Relaxed structures: Im-3m Nb(110) on P63mc BeO(10-10)

9 cells of Nb(110) on 6 of BeO(10-10), with [1-12] along [1-210]; the film is strained by +2.0% and +0.0% in the plane and −1.6% along its normal. The learned potential PET-MAD placed the film on the substrate, for up to three pairs of terminations. DFT then relaxed up to 6 Å on each side of the interface, with the rest of the substrate held and the rest of the film rigid, and the same atoms of each slab alone.

The interface (Be84Nb45O84), relaxed in r2SCAN+rVV10:
213
Lattice="8.0661 0 0 0 8.7324 0 0 0 40.32" pbc="T T F"
O 2.688 2.743 7.226
O 5.376 2.743 7.226
O 8.065 2.743 7.226
O 2.688 7.109 7.226
O 5.376 7.109 7.226
O 8.065 7.109 7.226
Be 2.687 4.226 7.448
Be 5.376 4.226 7.448
Be 8.065 4.226 7.448
Be 2.687 8.592 7.448
Be 5.376 8.592 7.448
Be 8.065 8.592 7.448
O 1.342 0.538 7.925
O 4.031 0.538 7.925
O 6.72 0.538 7.925
Be 1.344 2.197 7.86
Be 4.032 2.197 7.86
Be 6.721 2.197 7.86
O 1.342 4.905 7.925
O 4.031 4.905 7.925
O 6.72 4.905 7.925
Be 1.344 6.563 7.86
Be 4.032 6.563 7.86
Be 6.721 6.563 7.86
O 1.343 2.722 9.518
O 4.032 2.722 9.518
O 6.721 2.722 9.518
Be 1.344 4.351 9.549
Be 4.033 4.351 9.549
Be 6.722 4.351 9.549
O 1.343 7.088 9.518
O 4.032 7.088 9.518
O 6.721 7.088 9.518
Be 1.344 8.717 9.549
Be 4.033 8.717 9.549
Be 6.722 8.717 9.549
O 0 0.537 10.276
O 2.689 0.537 10.276
O 5.377 0.537 10.276
Be 0 2.193 10.27
Be 2.688 2.193 10.27
Be 5.377 2.193 10.27
O 0 4.903 10.276
O 2.689 4.903 10.276
O 5.377 4.903 10.276
Be 0 6.559 10.27
Be 2.688 6.559 10.27
Be 5.377 6.559 10.27
Be 0 0 11.831
Be 2.689 0 11.831
Be 5.377 0 11.831
O 0 2.716 11.831
O 2.689 2.716 11.831
O 5.377 2.716 11.831
Be 0 4.366 11.831
Be 2.689 4.366 11.831
Be 5.377 4.366 11.831
O 0 7.082 11.831
O 2.689 7.082 11.831
O 5.377 7.082 11.831
O 1.344 0.533 12.607
O 4.033 0.533 12.607
O 6.722 0.533 12.607
Be 1.344 2.183 12.607
Be 4.033 2.183 12.607
Be 6.722 2.183 12.607
O 1.344 4.899 12.607
O 4.033 4.899 12.607
O 6.722 4.899 12.607
Be 1.344 6.549 12.607
Be 4.033 6.549 12.607
Be 6.722 6.549 12.607
Be 1.344 0 14.159
Be 4.033 0 14.159
Be 6.722 0 14.159
O 1.344 2.716 14.159
O 4.033 2.716 14.159
O 6.722 2.716 14.159
Be 1.344 4.366 14.159
Be 4.033 4.366 14.159
Be 6.722 4.366 14.159
O 1.344 7.082 14.159
O 4.033 7.082 14.159
O 6.722 7.082 14.159
O 0 0.533 14.935
O 2.689 0.533 14.935
O 5.377 0.533 14.935
Be 0 2.183 14.935
Be 2.689 2.183 14.935
Be 5.377 2.183 14.935
O 0 4.899 14.935
O 2.689 4.899 14.935
O 5.377 4.899 14.935
Be 0 6.549 14.935
Be 2.689 6.549 14.935
Be 5.377 6.549 14.935
Be 0 0 16.488
Be 2.689 0 16.488
Be 5.377 0 16.488
O 0 2.716 16.488
O 2.689 2.716 16.488
O 5.377 2.716 16.488
Be 0 4.366 16.488
Be 2.689 4.366 16.488
Be 5.377 4.366 16.488
O 0 7.082 16.488
O 2.689 7.082 16.488
O 5.377 7.082 16.488
O 1.344 0.533 17.264
O 4.033 0.533 17.264
O 6.722 0.533 17.264
Be 1.344 2.183 17.264
Be 4.033 2.183 17.264
Be 6.722 2.183 17.264
O 1.344 4.899 17.264
O 4.033 4.899 17.264
O 6.722 4.899 17.264
Be 1.344 6.549 17.264
Be 4.033 6.549 17.264
Be 6.722 6.549 17.264
Be 1.343 0.002 18.822
Be 4.028 0.001 18.814
Be 6.726 0.004 18.818
O 1.343 2.717 18.812
O 4.036 2.719 18.816
O 6.719 2.716 18.819
Be 1.345 4.368 18.817
Be 4.034 4.369 18.823
Be 6.716 4.366 18.818
O 1.345 7.085 18.818
O 4.029 7.082 18.814
O 6.726 7.085 18.809
O 0.003 0.533 19.595
O 2.689 0.528 19.596
O 5.371 0.548 19.573
Be 2.692 2.179 19.574
Be 5.377 2.191 19.595
Be 8.064 2.171 19.581
O 2.686 4.911 19.587
O 5.379 4.891 19.599
O 8.061 4.903 19.582
Be 2.684 6.546 19.589
Be 5.381 6.534 19.561
Be 0.003 6.551 19.585
Be 5.375 0.005 21.105
O 2.704 2.746 21.109
O 8.052 2.71 21.134
Be 8.047 4.352 21.128
O 0.017 7.107 21.149
O 5.381 7.1 21.085
Be 0.012 0.021 21.19
O 5.379 2.727 21.194
Be 2.698 4.394 21.156
Be 5.374 4.377 21.21
O 2.677 7.08 21.176
Be 2.674 8.722 21.173
Be 4.063 6.538 21.845
O 4.026 0.54 21.92
O 6.695 0.505 21.886
O 1.365 0.605 21.928
Be 6.722 2.114 21.916
Be 1.369 2.2 21.856
Be 4.019 2.16 21.912
O 1.313 4.873 21.895
O 4.032 4.948 21.912
O 6.732 4.96 21.925
Be 1.321 6.486 21.93
Be 6.733 6.563 21.871
Nb 0.055 4.785 23.916
Nb 5.396 8.612 23.915
Nb 2.765 0.859 23.963
Nb 2.699 3.666 24.093
Nb 5.477 5.741 24.13
Nb 0.026 7.59 24.221
Nb 0.066 1.91 24.305
Nb 5.403 2.784 24.312
Nb 2.763 6.712 24.333
Nb 6.742 0.837 26.354
Nb 4.076 1.797 26.39
Nb 1.392 2.801 26.39
Nb 6.77 3.795 26.385
Nb 4.061 4.733 26.361
Nb 1.379 5.688 26.374
Nb 6.772 6.673 26.387
Nb 4.079 7.672 26.388
Nb 1.389 8.627 26.362
Nb 2.722 0.852 28.643
Nb 0.033 1.823 28.643
Nb 5.41 2.793 28.643
Nb 2.722 3.763 28.643
Nb 0.033 4.733 28.643
Nb 5.41 5.704 28.643
Nb 2.722 6.674 28.643
Nb 0.033 7.644 28.643
Nb 5.41 8.614 28.643
Nb 6.751 0.852 30.959
Nb 4.063 1.823 30.959
Nb 1.374 2.793 30.959
Nb 6.751 3.763 30.959
Nb 4.063 4.733 30.959
Nb 1.374 5.704 30.959
Nb 6.751 6.674 30.959
Nb 4.063 7.644 30.959
Nb 1.374 8.614 30.959
Nb 2.716 0.847 33.154
Nb 0.028 1.817 33.154
Nb 5.405 2.788 33.154
Nb 2.716 3.758 33.154
Nb 0.028 4.728 33.154
Nb 5.405 5.698 33.154
Nb 2.716 6.669 33.154
Nb 0.028 7.639 33.154
Nb 5.405 8.609 33.154

The strained slab of Im-3m Nb(110) alone (Nb45), relaxed in r2SCAN+rVV10:
45
Lattice="8.0661 0 0 0 8.7324 0 0 0 22.4" pbc="T T F"
Nb 2.697 0.883 6.683
Nb 0.007 1.855 6.684
Nb 5.385 2.827 6.683
Nb 2.697 3.795 6.685
Nb 0.007 4.768 6.683
Nb 5.386 5.735 6.684
Nb 2.696 6.71 6.684
Nb 0.008 7.677 6.683
Nb 5.385 8.647 6.684
Nb 6.731 0.888 8.915
Nb 4.043 1.858 8.915
Nb 1.354 2.828 8.915
Nb 6.731 3.799 8.915
Nb 4.043 4.769 8.915
Nb 1.354 5.739 8.915
Nb 6.732 6.709 8.915
Nb 4.043 7.68 8.915
Nb 1.354 8.65 8.915
Nb 2.7 0.888 11.201
Nb 0.012 1.859 11.201
Nb 5.389 2.829 11.201
Nb 2.7 3.799 11.201
Nb 0.012 4.769 11.201
Nb 5.389 5.74 11.201
Nb 2.7 6.71 11.201
Nb 0.012 7.68 11.201
Nb 5.389 8.65 11.201
Nb 6.73 0.888 13.517
Nb 4.042 1.858 13.517
Nb 1.353 2.829 13.517
Nb 6.73 3.799 13.517
Nb 4.042 4.769 13.517
Nb 1.353 5.739 13.517
Nb 6.73 6.71 13.517
Nb 4.042 7.68 13.517
Nb 1.353 8.65 13.517
Nb 2.695 0.883 15.712
Nb 0.007 1.853 15.712
Nb 5.384 2.824 15.712
Nb 2.695 3.794 15.712
Nb 0.007 4.764 15.712
Nb 5.384 5.734 15.712
Nb 2.695 6.705 15.712
Nb 0.007 7.675 15.712
Nb 5.384 8.645 15.712
